Relaxed crystal structures

InAsSe (Pnma), relaxed in r2SCAN+rVV10:
{"group": "Pnma", "cell": {"a": 13.845, "b": 3.862, "c": 6.432}, "sites": [["In", "4c", 0.1845, 0.25, 0.1845], ["As", "4c", 0.4966, 0.25, 0.372], ["Se", "4c", 0.1947, 0.25, 0.6043]]}
